Relaxed structures: Pd5Te

Films of Pd5Te with (010) faces were cut to different thicknesses. Each has the bulk's composition, and bare surfaces. The in-plane lattice was held at the bulk's, and all atoms relaxed.

The (010) surface of Pd5Te (C2/m), 4.0 Å film, relaxed in r2SCAN:
12
Lattice="8.6365 -0.0433 0 -0.6395 5.6864 0 0 0 16.7961" pbc="T T F"
Pd 5.431 2.736 6.873
Pd 2.566 2.907 6.873
Pd -0.32 2.843 6.951
Pd 0.99 1.021 8.398
Pd 3.736 1.11 8.398
Te 6.664 1.189 8.398
Te 1.333 4.454 8.398
Pd 4.261 4.533 8.398
Pd 7.007 4.623 8.398
Pd -0.32 2.843 9.845
Pd 5.431 2.736 9.923
Pd 2.566 2.907 9.923

The (010) surface of Pd5Te (C2/m), 4.0 Å film, relaxed in PBEsol:
12
Lattice="8.5185 0 0 -0.6026 5.6153 0 0 0 16.7961" pbc="T T F"
Pd 2.51 2.789 6.787
Pd 5.406 2.826 6.787
Pd -0.301 2.808 6.986
Pd 1.046 0.978 8.398
Pd 3.827 1.21 8.398
Te 6.508 1.273 8.398
Te 1.408 4.342 8.398
Pd 4.089 4.405 8.398
Pd 6.87 4.637 8.398
Pd -0.301 2.808 9.81
Pd 2.51 2.789 10.009
Pd 5.406 2.826 10.009

The (010) surface of Pd5Te (C2/m), 11.9 Å film, relaxed in r2SCAN:
36
Lattice="8.6365 -0.0433 0 -0.6395 5.6864 0 0 0 24.6968" pbc="T T F"
Pd 2.567 2.676 6.726
Pd 5.43 2.967 6.726
Pd -0.32 2.843 6.973
Te 6.618 1.381 8.305
Te 1.379 4.262 8.305
Pd 1.145 0.948 8.44
Pd 6.852 4.695 8.44
Pd 4.019 1.299 8.473
Pd 3.978 4.344 8.473
Pd -0.32 2.843 9.905
Pd 2.532 2.737 10.267
Pd 5.465 2.906 10.267
Pd 5.782 0.102 10.497
Pd 2.215 5.541 10.497
Pd 0 0 10.818
Te 1.657 1.37 12.348
Pd 4.267 1.456 12.348
Pd 7.171 1.845 12.348
Pd 0.826 3.798 12.348
Pd 3.73 4.187 12.348
Te 6.34 4.273 12.348
Pd 0 0 13.878
Pd 5.782 0.102 14.2
Pd 2.215 5.541 14.2
Pd 2.532 2.737 14.43
Pd 5.465 2.906 14.43
Pd -0.32 2.843 14.792
Pd 4.019 1.299 16.224
Pd 3.978 4.344 16.224
Pd 1.145 0.948 16.257
Pd 6.852 4.695 16.257
Te 6.618 1.381 16.392
Te 1.379 4.262 16.392
Pd -0.32 2.843 17.724
Pd 2.567 2.676 17.971
Pd 5.43 2.967 17.971

The (010) surface of Pd5Te (C2/m), 11.9 Å film, relaxed in PBEsol:
36
Lattice="8.5185 0 0 -0.6026 5.6153 0 0 0 24.6968" pbc="T T F"
Pd 2.55 2.669 6.736
Pd 5.366 2.947 6.736
Pd -0.301 2.808 6.958
Te 6.568 1.406 8.331
Te 1.348 4.21 8.331
Pd 1.142 0.975 8.453
Pd 3.972 1.311 8.485
Pd 3.944 4.304 8.485
Pd 6.774 4.64 8.453
Pd -0.301 2.808 9.948
Pd 2.517 2.72 10.292
Pd 5.399 2.896 10.292
Pd 5.695 0.123 10.493
Pd 2.22 5.492 10.493
Pd 0 0 10.784
Te 1.607 1.353 12.348
Pd 4.217 1.456 12.348
Pd 7.079 1.826 12.348
Pd 0.837 3.79 12.348
Pd 3.699 4.159 12.348
Te 6.309 4.262 12.348
Pd 0 0 13.913
Pd 5.695 0.123 14.204
Pd 2.22 5.492 14.204
Pd 2.517 2.72 14.405
Pd 5.399 2.896 14.405
Pd -0.301 2.808 14.749
Pd 1.142 0.975 16.243
Pd 3.972 1.311 16.212
Pd 3.944 4.304 16.212
Pd 6.774 4.64 16.243
Te 6.568 1.406 16.365
Te 1.348 4.21 16.365
Pd -0.301 2.808 17.739
Pd 2.55 2.669 17.96
Pd 5.366 2.947 17.96
